Relaxed structures from a DFT study of interstitial Cr in GeSi3 (P-4m2)

They can include metastable forms and reference structures, such as a clean host or a free molecule. Learned potentials proposed many of the starting structures, and made any amorphous part.

A periodic cell (CrGe12Si36, net moment 4 μB), relaxed in DD-RSH-CAM:
49
Lattice="-3.8855 -7.7711 -5.4926 3.8855 -7.7711 5.4926 -7.7711 3.8855 5.4926" pbc="T T T"
Si -1.943 -9.723 -2.725
Si -5.9 -5.825 -2.696
Si -1.939 -5.823 -2.718
Si -1.929 -11.665 -1.409
Si -5.827 -7.782 -1.404
Si -1.963 -7.777 -1.416
Si -5.816 -3.857 -1.408
Si -1.93 -3.881 -1.401
Ge -3.878 -11.65 -0.002
Ge 0.009 -11.63 0.012
Ge -7.749 -7.775 0.024
Ge -3.893 -7.772 0.008
Ge -0.021 -7.769 -0.003
Ge -7.759 -3.911 -0.003
Ge -3.871 -3.883 0.011
Ge -0.051 -0.053 0.024
Si -3.868 -9.706 1.397
Si 0.011 -9.698 1.408
Si -7.797 -5.836 1.406
Si -3.877 -5.83 1.399
Si -0.004 -5.847 1.407
Si 0.01 -1.965 1.424
Si -3.866 -1.938 1.4
Si -0.089 -13.63 1.476
Si -7.697 -1.95 1.469
Si -5.806 -9.693 2.719
Si -1.935 -9.706 2.74
Si -5.834 -5.755 2.705
Si -1.941 -5.821 2.749
Si 1.94 -5.829 2.748
Si 1.945 -9.723 2.751
Si -5.766 -1.921 2.797
Si -1.932 -1.945 2.752
Si -5.857 -11.732 4.012
Si -5.8 -7.682 3.99
Si -1.93 -7.768 4.057
Si 1.924 -7.771 4.067
Si -5.839 -3.869 4.101
Si -1.944 -3.887 4.082
Si -5.805 0.016 4.112
Cr -5.85 -9.711 5.483
Ge -3.85 -7.765 5.488
Ge -0.005 -7.777 5.492
Ge -3.884 -3.882 5.498
Ge -7.756 -0.016 5.508
Si -3.907 -5.824 6.883
Si -0.011 -5.832 6.869
Si -3.888 -1.95 6.904
Si -1.953 -5.886 8.197

A periodic cell (CrGe12Si36, charge -1, net moment 3 μB), relaxed in DD-RSH-CAM:
49
Lattice="-3.8855 -7.7711 -5.4926 3.8855 -7.7711 5.4926 -7.7711 3.8855 5.4926" pbc="T T T"
Si -1.935 -9.715 -2.735
Si -5.906 -5.829 -2.692
Si -1.947 -5.83 -2.724
Si -1.944 -11.661 -1.424
Si -5.832 -7.784 -1.394
Si -1.948 -7.773 -1.425
Si -5.819 -3.868 -1.413
Si -1.934 -3.884 -1.412
Ge -3.881 -11.652 0.002
Ge -0.015 -11.629 0.017
Ge -7.768 -7.774 0.027
Ge -3.876 -7.772 0.013
Ge -0.008 -7.767 0.006
Ge -7.749 -3.901 0.007
Ge -3.87 -3.879 0.005
Ge 0.007 -3.891 0.016
Ge -0.014 -0.041 0.031
Si -3.877 -9.713 1.401
Si 0.002 -9.703 1.41
Si -7.785 -5.827 1.403
Si -3.88 -5.823 1.395
Si -0.004 -5.83 1.41
Si 0.007 -1.962 1.426
Si -3.864 -1.941 1.396
Si -0.104 -13.615 1.477
Si -7.7 -1.931 1.473
Si -5.811 -9.717 2.712
Si -1.94 -9.708 2.745
Si -5.828 -5.762 2.713
Si -1.942 -5.818 2.748
Si 1.939 -9.724 2.754
Si 1.944 -5.833 2.755
Si -5.763 -1.937 2.795
Si -1.931 -1.947 2.756
Si -5.824 -11.73 3.99
Si -5.816 -7.688 3.989
Si -1.932 -7.764 4.051
Si 1.95 -7.777 4.074
Si -5.827 -3.879 4.099
Si -1.946 -3.885 4.081
Si -5.823 0.002 4.094
Cr -5.847 -9.71 5.486
Ge 0.007 -7.775 5.486
Ge -3.852 -7.749 5.489
Ge -3.878 -3.892 5.51
Si -3.912 -5.832 6.894
Si -0.022 -5.83 6.876
Si -3.894 -1.954 6.897
Si -1.958 -5.887 8.204

A periodic cell (CrGe12Si36, charge -2, net moment 2 μB), relaxed in DD-RSH-CAM:
49
Lattice="-3.8855 -7.7711 -5.4926 3.8855 -7.7711 5.4926 -7.7711 3.8855 5.4926" pbc="T T T"
Si -1.941 -9.707 -2.724
Si -5.895 -5.832 -2.706
Si -1.937 -5.826 -2.706
Si -1.942 -11.662 -1.418
Si -5.837 -7.787 -1.405
Si -1.946 -7.768 -1.408
Si -5.821 -3.868 -1.424
Si -1.94 -3.882 -1.415
Ge -3.881 -11.645 0.007
Ge -0.009 -11.63 0.024
Ge -7.768 -7.78 0.033
Ge -3.882 -7.781 0.004
Ge 0.004 -7.763 0.011
Ge -7.749 -3.903 0.005
Ge -3.879 -3.884 0.008
Ge 0.002 -3.873 0.013
Ge -0.01 -0.033 0.013
Si -3.888 -9.708 1.411
Si 0.01 -9.7 1.416
Si -7.803 -5.83 1.403
Si -3.88 -5.832 1.396
Si -0.004 -5.819 1.396
Si -3.875 -1.943 1.404
Si 0.004 -1.946 1.43
Si -0.08 -13.608 1.488
Si -7.719 -1.925 1.458
Si -5.816 -9.723 2.748
Si -1.935 -9.711 2.735
Si -5.834 -5.769 2.706
Si -1.937 -5.825 2.744
Si 1.94 -5.825 2.743
Si 1.948 -9.715 2.756
Si -1.94 -1.952 2.762
Si -5.78 -1.932 2.787
Si -5.827 -11.74 4.001
Si -1.921 -7.77 4.049
Si -5.816 -7.696 3.99
Si 1.954 -7.77 4.057
Si -5.827 -3.882 4.088
Si -1.945 -3.896 4.079
Si -5.826 0.002 4.105
Cr -5.849 -9.713 5.495
Ge -3.845 -7.75 5.468
Ge 0.017 -7.781 5.491
Ge -3.879 -3.892 5.504
Si -3.906 -5.839 6.89
Si -0.02 -5.831 6.865
Si -3.89 -1.96 6.909
Si -1.95 -5.886 8.207

A periodic cell (CrGe12Si36, charge +4, net moment 4 μB), relaxed in DD-RSH-CAM:
49
Lattice="-3.8855 -7.7711 -5.4926 3.8855 -7.7711 5.4926 -7.7711 3.8855 5.4926" pbc="T T T"
Si -5.91 -5.827 -2.692
Si -1.944 -5.83 -2.698
Si -1.948 -11.667 -1.409
Si -5.832 -7.793 -1.386
Si -1.938 -7.791 -1.374
Si -5.824 -3.857 -1.4
Si -1.943 -3.867 -1.385
Ge -0.016 -11.617 -0.01
Ge -3.889 -7.772 -0.021
Ge -7.761 -3.91 -0.014
Ge -3.887 -3.883 -0.017
Ge -0.004 -3.889 -0.007
Si -3.872 -9.715 1.404
Si 0.008 -9.693 1.44
Si -7.796 -5.84 1.419
Si -3.859 -5.823 1.408
Si -0.004 -5.823 1.428
Si -3.862 -1.944 1.409
Si 0.013 -1.95 1.435
Si -0.086 -13.589 1.513
Si -7.689 -1.959 1.508
Si -5.827 -9.723 2.688
Si -1.946 -9.711 2.723
Si -9.712 -5.833 2.748
Si -1.938 -5.83 2.741
Si -5.819 -5.742 2.67
Si -1.934 -1.945 2.732
Si 1.939 -9.704 2.755
Si -5.742 -1.949 2.791
Si -5.83 -11.75 4.002
Si -5.832 -7.672 3.999
Si -1.936 -7.784 4.077
Si 1.936 -7.75 4.083
Si -5.819 -3.884 4.13
Si -1.934 -3.882 4.09
Si -5.83 -0.011 4.126
Cr -5.839 -9.691 5.484
Ge -3.868 -7.767 5.484
Ge 0.001 -7.774 5.473
Ge 3.871 -7.779 5.487
Ge -7.765 -3.879 5.487
Ge -3.861 -3.897 5.477
Ge 0.004 -3.888 5.467
Ge -3.878 -0.01 5.483
Si -3.92 -5.829 6.916
Si -0.005 -5.832 6.889
Si -3.902 -1.949 6.904
Si -1.952 -5.92 8.175
Si -5.828 -1.941 8.216

A periodic cell (CrGe12Si36, charge +3, net moment 5 μB), relaxed in DD-RSH-CAM:
49
Lattice="-3.8855 -7.7711 -5.4926 3.8855 -7.7711 5.4926 -7.7711 3.8855 5.4926" pbc="T T T"
Si -1.94 -9.717 -2.728
Si -5.916 -5.831 -2.685
Si -1.94 -5.828 -2.682
Si -1.944 -11.673 -1.407
Si -5.831 -7.792 -1.386
Si -1.937 -7.791 -1.374
Si -5.826 -3.854 -1.406
Si -1.943 -3.863 -1.381
Ge -0.008 -11.633 -0.001
Ge -7.768 -7.77 -0.003
Ge -3.889 -7.766 -0.007
Ge -7.769 -3.902 -0.013
Ge -3.891 -3.885 -0.006
Ge -0.003 -3.888 0.008
Ge -0.018 -0.016 0.005
Si -3.866 -9.716 1.388
Si 0.021 -9.699 1.425
Si -7.801 -5.834 1.417
Si -3.864 -5.825 1.4
Si -0.006 -5.83 1.421
Si 0.015 -1.955 1.437
Si -3.857 -1.945 1.4
Si -0.086 -13.593 1.516
Si -7.689 -1.945 1.505
Si -5.827 -9.71 2.681
Si -1.939 -9.715 2.716
Si -1.942 -5.827 2.745
Si -5.825 -5.741 2.679
Si -1.935 -1.942 2.742
Si 1.946 -9.708 2.759
Si -5.741 -1.943 2.793
Si -5.841 -11.74 3.99
Si -5.828 -7.684 3.985
Si -1.927 -7.787 4.063
Si 1.936 -7.753 4.079
Si -5.82 -3.883 4.117
Si -1.932 -3.887 4.082
Si -5.833 -0.004 4.119
Cr -5.835 -9.711 5.497
Ge -3.866 -7.766 5.474
Ge 0.001 -7.777 5.481
Ge -7.762 -3.878 5.495
Ge -3.863 -3.889 5.48
Ge 0.002 -3.888 5.479
Si -3.919 -5.828 6.899
Si -0.007 -5.834 6.878
Si -3.906 -1.947 6.89
Si -1.955 -5.912 8.177
Si -5.83 -1.938 8.223
